Relaxed structures from a DFT study of N on O's site in a stack of amorphous ZrO2 between TiN(001) electrodes

They can include metastable forms and reference structures, such as a clean host or a free molecule. Learned potentials proposed many of the starting structures, and made any amorphous part.

A periodic cell (N66O103Ti65Zr52, net moment 0.9 μB), relaxed in r2SCAN:
286
Lattice="10.79 0 0 0 10.79 0 -0.0182 1.309 27.4217" pbc="T T T"
N 3.29 1.694 0.026
Ti 9.57 2.949 0.032
Ti 2.817 3.768 0.043
Ti 6.981 4.632 0.025
Ti 4.51 6.247 0.043
Ti 3.701 10.443 0.045
N 5.771 0.033 0.092
Ti 7.8 0.395 0.079
Ti 1.294 1.28 0.075
Ti 5.287 2.074 0.067
N 0.795 3.347 0.052
Ti 0.409 5.404 0.063
N 2.441 5.831 0.091
N 6.596 6.654 0.066
Ti 8.652 7.058 0.064
Ti 2.053 7.931 0.105
Ti 6.149 8.718 0.107
Ti 10.395 9.571 0.082
N 1.628 9.998 0.128
N 7.846 0.439 2.136
Ti 9.932 0.859 2.077
N 5.349 2.107 2.136
Ti 7.422 2.505 2.081
N 9.502 2.928 2.097
N 2.861 3.761 2.128
Ti 4.935 4.188 2.107
N 7.009 4.585 2.092
Ti 9.074 4.991 2.082
N 0.369 5.419 2.133
N 4.519 6.251 2.137
N 8.674 7.074 2.119
Ti 10.765 7.5 2.135
Ti 4.102 8.331 2.142
Ti 8.252 9.161 2.101
N 10.336 9.571 2.147
N 1.21 1.277 2.157
Ti 3.282 1.685 2.156
Ti 0.787 3.348 2.159
Ti 2.45 5.831 2.174
Ti 6.593 6.649 2.158
N 2.034 7.914 2.167
N 6.182 8.739 2.157
Ti 1.618 9.995 2.193
N 3.697 10.409 2.16
Ti 5.77 10.83 2.171
Ti 7.858 0.442 4.25
N 7.429 2.515 4.215
Ti 9.497 2.926 4.211
N 4.936 4.177 4.237
Ti 7.011 4.584 4.214
N 9.083 5.003 4.232
Ti 0.356 5.415 4.238
N 6.596 6.666 4.24
Ti 8.678 7.079 4.225
N 10.745 7.497 4.25
Ti 6.185 8.746 4.247
N 8.262 9.154 4.244
N 9.917 0.858 4.253
Ti 1.19 1.277 4.269
N 3.277 1.689 4.271
Ti 5.354 2.107 4.251
N 0.779 3.349 4.268
Ti 2.865 3.759 4.261
N 2.445 5.84 4.257
Ti 4.521 6.252 4.257
Ti 2.036 7.913 4.253
N 4.108 8.329 4.266
Ti 10.324 9.575 4.261
N 1.618 9.986 4.28
Ti 3.696 10.404 4.293
N 5.772 10.815 4.267
Ti 7.437 2.514 6.334
N 7.007 4.59 6.33
Ti 2.432 5.855 6.343
Ti 6.606 6.676 6.322
N 7.848 0.437 6.375
Ti 9.919 0.857 6.424
N 1.194 1.273 6.364
Ti 3.264 1.676 6.404
N 5.357 2.101 6.371
N 9.496 2.935 6.367
Ti 0.768 3.361 6.379
N 2.853 3.774 6.358
Ti 4.938 4.181 6.373
Ti 9.074 5.005 6.366
N 0.36 5.424 6.369
N 4.521 6.259 6.363
N 8.674 7.079 6.357
Ti 10.742 7.509 6.35
N 2.034 7.917 6.407
Ti 4.12 8.329 6.383
N 6.187 8.745 6.384
Ti 8.258 9.142 6.368
N 10.332 9.574 6.392
Ti 1.614 9.979 6.38
N 3.696 10.396 6.381
Ti 5.781 10.819 6.37
Ti 7.846 0.418 8.449
Ti 1.124 1.272 8.416
Ti 5.428 2.08 8.428
N 7.415 2.506 8.423
Ti 2.852 3.853 8.393
Ti 7.001 4.598 8.425
Ti 0.347 5.488 8.435
Ti 4.52 6.334 8.448
N 6.598 6.68 8.389
Ti 3.715 10.301 8.422
N 3.265 1.654 8.459
N 0.794 3.39 8.51
N 4.922 4.191 8.514
N 9.061 5.026 8.519
N 2.437 5.851 8.46
Ti 8.639 7.094 8.455
N 10.757 7.492 8.486
N 4.134 8.327 8.534
Ti 6.223 8.735 8.488
N 8.26 9.129 8.488
Ti 10.352 9.5 8.476
N 1.612 9.994 8.497
N 5.792 10.822 8.533
N 9.894 0.848 8.6
Ti 9.437 2.95 8.557
Ti 2.035 7.89 8.563
O 2.968 3.584 10.431
O 6.9 4.558 10.404
N 9.548 2.994 10.517
O 4.574 6.342 10.52
O 8.617 6.986 10.467
O 1.095 1.544 10.576
Zr 3.132 1.493 10.59
O 5.194 2.1 10.583
O 2.253 8.006 10.582
O 6.238 8.826 10.608
O 10.144 9.485 10.612
O 3.967 10.377 10.635
O 7.906 10.946 10.697
Zr 4.926 4.389 10.809
Zr 9.91 0.949 10.927
Zr 0.864 3.813 10.924
Zr 8.81 4.984 10.969
Zr 5.958 11.052 11.3
Zr 4.25 8.25 11.361
Zr 8.229 8.695 11.422
Zr 0.806 8.631 11.864
O 1.909 4.914 12.288
O 10.305 4.383 12.571
O 0.637 10.496 12.621
O 3.159 1.533 12.663
O 10.077 7.683 12.682
O 9.591 1.583 12.837
O 5.209 4.246 12.826
O 7.823 4.785 12.83
O 5.467 9.77 12.819
O 4.734 7.153 13.038
O 7.486 7.467 13.023
O 2.729 8.841 12.986
O 6.185 1.37 13.093
O 8.41 9.874 13.269
Zr 8.855 3.275 13.724
Zr 6.315 5.94 13.753
Zr 2.359 10.795 13.809
Zr 4.589 2.529 13.868
Zr 1.123 4.743 14.041
Zr 9.786 11.055 14.406
O 2.971 3.672 14.506
Zr 8.992 7.794 14.482
Zr 6.497 10.44 14.487
O 1.785 6.573 14.65
Zr 3.559 7.661 14.704
O 1.006 0.911 14.932
O 10.515 3.294 14.929
O 4.094 11.458 14.877
O 8.055 1.362 14.965
O 10.494 9.217 14.994
O 4.828 5.969 15.197
O 7.843 3.914 15.339
O 10.052 6.087 15.346
O 7.445 6.584 15.49
O 5.127 8.902 15.511
O 2.47 9.48 15.531
O 7.775 9.134 15.594
O 5.269 3.092 15.71
Zr 3.757 4.58 16.196
O 1.605 4.457 16.384
O 6.115 11.23 16.485
Zr 7.124 2.355 16.623
O 10.053 11.407 16.562
Zr 0.319 2.418 16.701
O 3.089 6.939 16.738
Zr 0.645 9.904 16.743
Zr 3.996 10.476 16.693
Zr 8.665 5.207 16.776
Zr 0.999 6.417 16.763
Zr 6.634 8.133 17.018
O 10.588 8.013 17.258
O 1.872 1.057 17.445
O 9.218 3.023 17.468
O 6.932 4.297 17.672
O 10.372 5.394 17.982
O 8.028 6.787 18.012
O 3.852 3.899 18.062
O 5.343 6.706 18.1
O 5.074 9.226 18.052
O 2.39 9.337 18.068
O 4.297 0.942 18.244
O 7.652 9.292 18.423
O 7.48 1.555 18.573
O 0.794 3.052 18.653
Zr 3.608 7.655 18.7
O 10.642 9.896 18.742
Zr 2.875 2.372 18.825
O 1.832 6.48 18.779
Zr 9.319 8.257 18.955
Zr 6.107 10.897 19.033
Zr 6.337 5.367 19.258
Zr 9.144 2.488 19.602
Zr 0.707 5.125 19.75
Zr 1.572 10.176 19.762
O 7.854 4.04 20.182
O 5.197 1.614 20.391
O 9.943 6.562 20.378
O 2.417 1.114 20.505
O 10.571 1.081 20.541
O 2.321 3.716 20.477
O 3.931 6.747 20.527
O 3.516 9.456 20.471
O 5.252 4.309 20.608
O 7.209 6.582 20.701
O 6.134 9.966 20.802
O 9.107 9.073 20.901
O 10.275 3.827 20.965
O 1.199 8.726 21.016
O 8.041 1.621 21.214
Zr 3.531 4.943 21.613
O 1.569 6.062 21.565
Zr 6.295 2.797 21.717
Zr 8.667 5.293 21.663
Zr 1.146 2.368 21.818
Zr 4.188 11.23 21.772
Zr 6.94 8.402 21.883
Zr 3.127 8.06 22.039
Zr 9.318 10.927 21.967
Zr 10.523 7.754 22.109
O 5.289 7.915 22.625
O 5.505 1.449 22.932
O 2.774 1.609 22.869
O 8.379 7.115 22.897
O 7.569 4.032 22.97
O 10.421 1.692 23.095
O 1.859 3.907 23.07
O 4.589 4.02 23.104
O 10.436 9.631 23.114
O 3.574 9.764 23.135
O 7.77 10.067 23.09
O 10.258 5.689 23.15
O 3.439 6.281 23.252
O 1.417 7.812 23.43
Zr 1.469 5.752 23.895
Zr 3.311 2.768 24.532
Zr 9.051 6.393 24.818
Zr 4.762 5.734 24.857
Zr 0.236 8.894 24.959
Zr 10.245 2.145 25.124
Zr 7.267 3.616 25.087
Zr 4.064 9.717 25.123
Zr 7.982 10.345 25.104
O 8.009 1.686 25.196
O 6.944 5.75 25.193
O 9.348 4.152 25.282
O 2.884 4.925 25.334
O 1.363 2.576 25.392
O 5.236 3.533 25.417
O 0.286 6.705 25.431
O 4.455 7.615 25.431
O 8.845 8.424 25.364
O 10.183 10.857 25.428
O 3.733 11.756 25.427
O 2.089 9.338 25.534
O 6.084 10.009 25.453
N 7.39 3.792 27.314
N 4.898 5.513 27.319
N 9.05 6.302 27.296
N 9.937 2.163 27.351
N 10.763 8.812 27.383
N 4.084 9.654 27.415
N 8.219 10.445 27.387

A periodic cell (N66O103Ti65Zr52, net moment 0.9 μB), relaxed in r2SCAN:
286
Lattice="10.79 0 0 0 10.79 0 -0.0182 1.309 27.4217" pbc="T T T"
N 3.255 1.728 0.029
Ti 9.539 2.976 0.031
Ti 2.776 3.793 0.049
Ti 6.958 4.668 0.025
N 4.067 8.387 0.001
N 5.736 0.068 0.091
Ti 7.764 0.427 0.075
Ti 1.258 1.309 0.077
Ti 5.256 2.099 0.062
N 0.761 3.376 0.056
Ti 0.383 5.436 0.06
N 2.406 5.867 0.094
Ti 4.473 6.307 0.074
N 6.565 6.691 0.064
Ti 8.621 7.086 0.059
Ti 2.017 7.967 0.108
Ti 6.115 8.755 0.107
Ti 10.364 9.597 0.079
N 1.593 10.03 0.13
Ti 3.664 10.478 0.064
N 7.81 0.474 2.132
Ti 9.893 0.894 2.073
N 5.312 2.143 2.133
Ti 7.385 2.541 2.073
N 9.465 2.962 2.103
N 2.824 3.796 2.138
Ti 4.901 4.224 2.078
N 6.975 4.62 2.095
Ti 9.038 5.023 2.08
N 0.332 5.452 2.128
N 4.482 6.289 2.143
N 8.64 7.107 2.113
Ti 10.731 7.535 2.132
Ti 4.063 8.367 2.143
Ti 8.216 9.194 2.097
N 10.299 9.606 2.141
N 1.173 1.312 2.158
Ti 3.245 1.725 2.158
Ti 0.75 3.38 2.159
Ti 2.413 5.861 2.177
Ti 6.559 6.683 2.156
N 1.997 7.949 2.168
N 6.146 8.776 2.154
Ti 1.577 10.033 2.196
N 3.66 10.447 2.165
Ti 5.737 10.869 2.17
Ti 7.817 0.483 4.241
N 7.388 2.551 4.211
Ti 9.457 2.962 4.225
N 4.895 4.214 4.236
Ti 6.97 4.619 4.216
N 9.044 5.04 4.224
Ti 0.32 5.454 4.246
Ti 4.479 6.281 4.247
N 6.555 6.703 4.232
Ti 8.641 7.115 4.218
N 10.706 7.536 4.238
Ti 6.144 8.784 4.244
N 8.221 9.193 4.232
Ti 10.281 9.616 4.247
N 9.878 0.896 4.254
Ti 1.151 1.315 4.272
N 3.236 1.727 4.28
Ti 5.312 2.151 4.252
N 0.742 3.386 4.273
Ti 2.828 3.792 4.267
N 2.405 5.877 4.256
Ti 1.995 7.956 4.254
N 4.069 8.367 4.266
N 1.579 10.025 4.277
Ti 3.658 10.447 4.288
N 5.732 10.854 4.266
Ti 7.39 2.55 6.335
N 6.965 4.629 6.32
Ti 2.396 5.889 6.337
Ti 6.553 6.72 6.305
N 8.628 7.122 6.332
Ti 10.703 7.544 6.334
Ti 8.208 9.187 6.348
N 7.803 0.478 6.364
Ti 9.879 0.905 6.439
N 1.152 1.312 6.369
Ti 3.219 1.717 6.423
N 5.31 2.139 6.37
N 9.451 2.974 6.363
Ti 0.729 3.397 6.4
N 2.811 3.811 6.364
Ti 4.891 4.219 6.404
Ti 9.029 5.041 6.356
N 0.318 5.473 6.36
N 4.475 6.295 6.359
N 1.994 7.958 6.395
Ti 4.078 8.366 6.382
N 6.142 8.784 6.371
N 10.288 9.613 6.38
Ti 1.578 10.026 6.368
N 3.653 10.434 6.381
Ti 5.73 10.852 6.366
Ti 7.79 0.446 8.424
Ti 1.096 1.248 8.419
Ti 5.396 2.116 8.425
N 7.366 2.545 8.435
Ti 2.827 3.888 8.404
Ti 6.922 4.651 8.39
Ti 0.333 5.588 8.428
N 2.393 5.892 8.442
Ti 4.47 6.361 8.45
N 6.545 6.721 8.375
Ti 8.587 7.146 8.407
N 10.706 7.558 8.442
Ti 3.676 10.348 8.43
N 3.218 1.707 8.493
Ti 9.354 2.991 8.491
N 0.745 3.431 8.531
N 4.874 4.222 8.546
N 8.997 5.067 8.49
Ti 1.998 7.949 8.528
N 4.094 8.364 8.535
Ti 6.173 8.765 8.464
N 8.212 9.177 8.461
Ti 10.3 9.535 8.46
N 1.57 10.025 8.5
N 5.744 10.856 8.541
N 9.842 0.882 8.591
O 6.91 4.658 10.417
O 0.099 5.527 10.446
O 8.538 7.092 10.421
O 4.505 6.327 10.523
O 1.057 1.477 10.603
Zr 3.106 1.514 10.613
O 5.162 2.122 10.611
N 9.501 3.048 10.583
O 2.233 7.992 10.576
O 6.193 8.843 10.589
O 10.104 9.51 10.642
Zr 0.755 3.687 10.735
O 2.882 3.663 10.677
O 3.918 10.388 10.659
O 7.853 10.943 10.72
Zr 9.812 0.978 10.842
Zr 4.959 4.376 10.769
Zr 8.828 5.107 10.861
Zr 4.233 8.221 11.344
Zr 5.905 11.036 11.285
Zr 8.173 8.737 11.428
Zr 0.783 8.622 11.829
O 3.217 1.497 12.696
O 0.16 4.075 12.738
O 10.131 7.592 12.675
O 0.689 10.413 12.729
O 9.66 1.517 12.84
O 5.398 4.209 12.819
O 8.19 4.846 12.831
O 5.533 9.742 12.826
O 4.793 7.08 13.01
O 7.514 7.456 13.022
O 2.805 8.779 12.973
O 6.233 1.327 13.097
O 8.483 9.824 13.296
Zr 9.078 3.242 13.7
Zr 6.417 5.881 13.717
Zr 4.703 2.472 13.844
Zr 2.435 10.726 13.815
Zr 1.237 4.565 14.347
O 3.103 3.765 14.39
Zr 9.895 10.984 14.407
Zr 9.092 7.703 14.462
Zr 6.631 10.362 14.473
O 1.913 6.446 14.571
Zr 3.648 7.593 14.672
O 4.096 11.47 14.926
O 1.102 0.817 15.018
O 8.151 1.266 14.962
O 10.556 9.124 15.008
O 10.583 3.206 15.108
O 4.986 5.942 15.199
O 7.97 3.803 15.296
O 10.222 5.948 15.341
O 7.602 6.468 15.451
O 5.206 8.843 15.492
O 2.549 9.38 15.515
O 7.853 9.024 15.595
O 5.35 3.052 15.694
Zr 3.91 4.568 16.232
O 1.757 4.385 16.41
O 6.191 11.161 16.432
Zr 7.201 2.267 16.596
O 10.099 11.292 16.595
O 3.174 6.82 16.714
Zr 0.715 9.817 16.749
Zr 4.074 10.376 16.657
Zr 0.377 2.265 16.848
Zr 8.76 5.107 16.761
Zr 1.076 6.377 16.819
Zr 6.71 8.051 17.006
O 10.64 7.924 17.257
O 1.883 0.89 17.599
O 9.291 2.909 17.556
O 7.029 4.229 17.636
O 10.466 5.304 17.974
O 8.104 6.705 17.988
O 5.148 9.139 18.039
O 2.458 9.196 18.043
O 3.975 3.825 18.063
O 5.404 6.615 18.059
O 4.36 11.632 18.205
O 7.689 9.219 18.426
O 7.455 1.501 18.575
O 0.998 3.044 18.656
Zr 3.686 7.575 18.698
O 1.909 6.399 18.783
O 10.7 9.788 18.754
Zr 3.033 2.3 18.912
Zr 9.36 8.191 18.978
Zr 6.133 10.816 19.033
Zr 6.427 5.316 19.237
Zr 9.083 2.424 19.674
Zr 1.655 10.105 19.716
Zr 0.77 5.044 19.774
O 7.869 4.016 20.207
O 5.034 1.671 20.374
O 9.992 6.524 20.371
O 2.374 1.044 20.538
O 10.509 1.077 20.524
O 2.39 3.656 20.526
O 3.979 6.727 20.525
O 3.568 9.421 20.464
O 5.294 4.337 20.581
O 7.262 6.577 20.667
O 6.166 9.975 20.808
O 9.126 9.036 20.902
O 10.303 3.794 20.957
O 1.25 8.674 21.004
O 7.987 1.574 21.235
Zr 3.582 4.906 21.616
O 1.624 6.015 21.569
Zr 6.216 2.779 21.747
Zr 8.683 5.276 21.679
Zr 1.146 2.322 21.838
Zr 4.159 11.188 21.789
Zr 6.969 8.382 21.881
Zr 3.162 8.011 22.046
Zr 9.316 10.899 21.976
Zr 10.564 7.736 22.099
O 5.305 7.915 22.597
O 5.548 1.304 22.895
O 2.743 1.55 22.904
O 8.382 7.09 22.896
O 4.568 3.76 22.963
O 7.535 4.034 22.963
O 10.399 1.673 23.091
O 1.836 3.868 23.094
O 10.273 5.681 23.146
O 10.481 9.619 23.087
O 3.552 9.721 23.142
O 7.792 10.025 23.097
O 3.507 6.208 23.27
O 1.451 7.778 23.432
Zr 1.485 5.729 23.898
Zr 3.277 2.78 24.533
Zr 9.052 6.403 24.824
Zr 4.756 5.812 25.011
Zr 0.222 8.901 24.951
Zr 10.211 2.158 25.125
Zr 7.242 3.643 25.089
Zr 4.028 9.771 25.132
Zr 7.953 10.362 25.115
O 7.976 1.708 25.192
O 6.931 5.784 25.198
O 9.324 4.175 25.276
O 2.856 4.929 25.345
O 1.322 2.589 25.403
O 5.207 3.562 25.386
O 0.278 6.716 25.428
O 4.418 7.69 25.442
O 8.829 8.438 25.356
O 10.152 10.867 25.415
O 3.704 11.792 25.438
O 2.055 9.378 25.535
O 6.051 10.044 25.452
N 9.904 2.19 27.345
N 7.357 3.824 27.31
N 4.864 5.557 27.3
N 9.025 6.329 27.295
N 10.731 8.838 27.379
N 8.186 10.474 27.383

A periodic cell (N65O104Ti65Zr52, net moment 0.9 μB), relaxed in r2SCAN:
286
Lattice="10.79 0 0 0 10.79 0 -0.0182 1.309 27.4217" pbc="T T T"
N 3.263 1.721 0.03
Ti 9.547 2.971 0.033
Ti 6.968 4.663 0.03
N 4.074 8.382 0.001
N 5.743 0.062 0.092
Ti 7.772 0.421 0.08
Ti 1.266 1.303 0.081
Ti 5.264 2.092 0.064
N 0.769 3.37 0.059
Ti 2.782 3.786 0.054
Ti 0.392 5.43 0.065
N 2.415 5.861 0.095
Ti 4.481 6.304 0.078
N 6.573 6.686 0.066
Ti 8.628 7.079 0.063
Ti 2.025 7.96 0.112
Ti 6.123 8.749 0.11
Ti 10.375 9.591 0.082
N 1.601 10.024 0.132
Ti 3.673 10.472 0.069
N 7.821 0.468 2.137
Ti 9.902 0.889 2.074
N 5.323 2.136 2.136
Ti 7.396 2.535 2.072
N 9.475 2.956 2.112
N 2.834 3.789 2.14
Ti 4.912 4.218 2.078
N 6.985 4.614 2.099
Ti 9.048 5.015 2.079
N 0.342 5.445 2.132
N 4.492 6.283 2.147
N 8.651 7.101 2.119
Ti 10.741 7.529 2.133
Ti 4.074 8.36 2.143
Ti 8.227 9.186 2.099
N 10.309 9.6 2.146
N 1.183 1.306 2.162
Ti 3.256 1.719 2.159
Ti 0.759 3.373 2.161
Ti 2.423 5.855 2.18
Ti 6.57 6.677 2.16
N 2.007 7.943 2.171
N 6.156 8.771 2.158
Ti 1.587 10.026 2.199
N 3.67 10.441 2.168
Ti 5.748 10.864 2.172
Ti 7.829 0.476 4.245
N 7.4 2.544 4.216
Ti 9.467 2.955 4.247
N 4.908 4.207 4.24
Ti 6.984 4.611 4.218
N 9.056 5.033 4.227
Ti 4.492 6.275 4.248
N 6.568 6.695 4.236
Ti 8.653 7.107 4.225
N 10.718 7.529 4.24
Ti 6.155 8.777 4.25
N 8.232 9.187 4.236
N 9.89 0.888 4.261
Ti 1.163 1.31 4.276
N 3.249 1.72 4.282
Ti 5.327 2.144 4.257
N 0.755 3.379 4.277
Ti 2.842 3.786 4.266
Ti 0.332 5.445 4.25
N 2.417 5.87 4.259
Ti 2.008 7.949 4.258
N 4.082 8.36 4.27
Ti 10.293 9.61 4.253
N 1.592 10.019 4.28
Ti 3.67 10.441 4.288
N 5.744 10.848 4.271
Ti 7.402 2.542 6.345
N 6.98 4.621 6.323
Ti 2.411 5.882 6.34
Ti 6.567 6.71 6.309
N 8.642 7.115 6.333
Ti 10.717 7.537 6.339
N 7.818 0.469 6.373
Ti 9.896 0.892 6.449
N 1.167 1.305 6.371
Ti 3.235 1.71 6.428
N 5.325 2.132 6.371
N 9.466 2.964 6.365
Ti 0.75 3.39 6.406
N 2.828 3.804 6.363
Ti 4.905 4.213 6.413
Ti 9.043 5.039 6.365
N 0.334 5.465 6.359
N 4.489 6.29 6.362
N 2.008 7.951 6.397
Ti 4.093 8.361 6.39
N 6.155 8.777 6.374
Ti 8.218 9.175 6.355
N 10.302 9.603 6.378
Ti 1.593 10.022 6.372
N 3.668 10.427 6.382
Ti 5.745 10.846 6.372
Ti 7.811 0.436 8.435
Ti 1.112 1.241 8.42
Ti 5.42 2.11 8.423
Ti 9.368 2.975 8.441
Ti 2.845 3.888 8.407
Ti 6.946 4.645 8.393
Ti 0.349 5.581 8.42
N 2.41 5.887 8.448
N 6.562 6.712 8.383
Ti 8.602 7.134 8.397
N 10.718 7.547 8.448
Ti 10.313 9.524 8.444
Ti 3.689 10.341 8.432
N 3.237 1.707 8.489
N 7.392 2.534 8.453
N 0.759 3.423 8.545
N 4.896 4.217 8.547
N 9.019 5.049 8.513
Ti 4.488 6.356 8.452
Ti 2.01 7.942 8.521
N 4.107 8.358 8.55
Ti 6.189 8.757 8.46
N 8.227 9.167 8.475
N 1.585 10.018 8.509
N 9.861 0.871 8.638
N 5.761 10.85 8.555
O 6.957 4.621 10.428
O 8.537 7.068 10.444
O 0.115 5.513 10.453
O 4.535 6.331 10.537
O 1.071 1.51 10.608
Zr 3.133 1.506 10.595
O 5.172 2.12 10.622
O 9.548 3.033 10.558
O 2.228 7.976 10.592
O 6.203 8.841 10.599
O 10.103 9.491 10.645
Zr 0.815 3.688 10.724
O 2.896 3.678 10.69
O 3.927 10.382 10.666
O 7.881 10.948 10.736
Zr 4.988 4.377 10.75
Zr 9.904 0.828 10.886
Zr 8.857 5.136 10.864
Zr 4.229 8.224 11.337
Zr 5.92 11.038 11.279
Zr 8.152 8.728 11.434
Zr 0.801 8.6 11.858
O 0.643 10.47 12.642
O 3.199 1.515 12.685
O 0.118 4.056 12.702
O 10.129 7.583 12.684
O 9.588 1.552 12.789
O 5.401 4.222 12.825
O 8.187 4.839 12.817
O 5.523 9.745 12.822
O 4.769 7.103 13.023
O 7.505 7.457 13.026
O 2.758 8.807 12.975
O 6.216 1.332 13.103
O 8.472 9.833 13.282
Zr 9.016 3.243 13.739
Zr 6.394 5.889 13.728
Zr 4.678 2.49 13.828
Zr 2.401 10.767 13.803
Zr 1.197 4.587 14.316
O 3.066 3.786 14.361
Zr 9.867 11.011 14.385
O 1.886 6.463 14.549
Zr 9.077 7.721 14.469
Zr 6.597 10.375 14.469
Zr 3.621 7.617 14.681
O 1.056 0.891 14.944
O 4.06 11.485 14.908
O 8.153 1.324 14.954
O 10.555 9.159 14.975
O 10.532 3.255 15.105
O 4.96 5.96 15.204
O 7.896 3.849 15.301
O 10.191 5.971 15.335
O 7.577 6.5 15.46
O 5.182 8.869 15.488
O 2.515 9.419 15.51
O 7.838 9.055 15.589
O 5.303 3.068 15.687
Zr 3.874 4.576 16.212
O 1.719 4.397 16.382
O 6.166 11.197 16.402
Zr 7.167 2.294 16.604
O 10.09 11.307 16.572
O 3.144 6.85 16.705
Zr 0.69 9.826 16.747
Zr 4.043 10.41 16.656
Zr 0.348 2.292 16.825
Zr 8.729 5.13 16.771
Zr 1.051 6.388 16.815
Zr 6.691 8.076 17.011
O 10.611 7.943 17.233
O 1.878 0.925 17.535
O 9.257 2.929 17.54
O 6.993 4.248 17.644
O 3.926 3.848 18.048
O 10.445 5.322 17.971
O 8.085 6.723 17.993
O 2.431 9.226 18.041
O 5.128 9.174 18.031
O 5.388 6.649 18.068
O 4.345 0.878 18.195
O 7.675 9.234 18.426
O 7.441 1.51 18.567
O 0.957 3.045 18.641
Zr 3.667 7.602 18.71
O 10.681 9.8 18.746
O 1.884 6.422 18.777
Zr 2.986 2.314 18.885
Zr 9.341 8.203 18.982
Zr 6.107 10.84 19.051
Zr 6.396 5.332 19.251
Zr 9.075 2.43 19.674
Zr 1.628 10.102 19.734
Zr 0.752 5.061 19.78
O 7.854 4.021 20.202
O 5.069 1.636 20.373
O 9.978 6.527 20.373
O 3.552 9.391 20.443
O 2.382 1.044 20.519
O 10.515 1.072 20.526
O 2.365 3.655 20.51
O 3.97 6.711 20.517
O 5.274 4.315 20.571
O 7.248 6.577 20.676
O 6.147 9.962 20.812
O 9.114 9.038 20.903
O 10.287 3.796 20.951
O 1.233 8.674 21.01
O 7.987 1.572 21.227
Zr 3.565 4.891 21.615
O 1.614 6.012 21.56
Zr 8.672 5.272 21.684
Zr 1.145 2.315 21.84
Zr 6.208 2.775 21.752
Zr 4.161 11.178 21.792
Zr 6.965 8.384 21.893
Zr 9.314 10.901 21.987
Zr 10.551 7.73 22.111
Zr 3.163 7.996 22.052
O 5.297 7.904 22.596
O 5.538 1.294 22.899
O 2.735 1.537 22.897
O 4.559 3.734 22.946
O 8.38 7.088 22.898
O 7.529 4.026 22.961
O 10.397 1.673 23.091
O 1.841 3.866 23.083
O 10.27 5.675 23.147
O 10.477 9.614 23.091
O 3.553 9.711 23.136
O 7.79 10.026 23.099
O 3.506 6.193 23.267
O 1.451 7.767 23.431
Zr 1.484 5.722 23.904
Zr 3.281 2.771 24.535
Zr 9.056 6.397 24.833
Zr 4.761 5.808 25.029
Zr 0.226 8.895 24.958
Zr 10.216 2.153 25.134
Zr 7.249 3.637 25.1
Zr 4.033 9.766 25.136
Zr 7.959 10.357 25.127
O 7.982 1.703 25.192
O 6.937 5.779 25.199
O 9.331 4.17 25.276
O 2.857 4.921 25.345
O 1.329 2.587 25.4
O 5.21 3.555 25.378
O 0.285 6.708 25.43
O 4.421 7.688 25.44
O 8.833 8.432 25.358
O 10.16 10.861 25.417
O 3.708 11.788 25.436
O 2.06 9.372 25.534
O 6.056 10.038 25.451
N 9.912 2.185 27.348
N 7.365 3.818 27.313
N 4.872 5.551 27.3
N 9.033 6.323 27.296
N 10.74 8.832 27.38
N 8.195 10.469 27.387
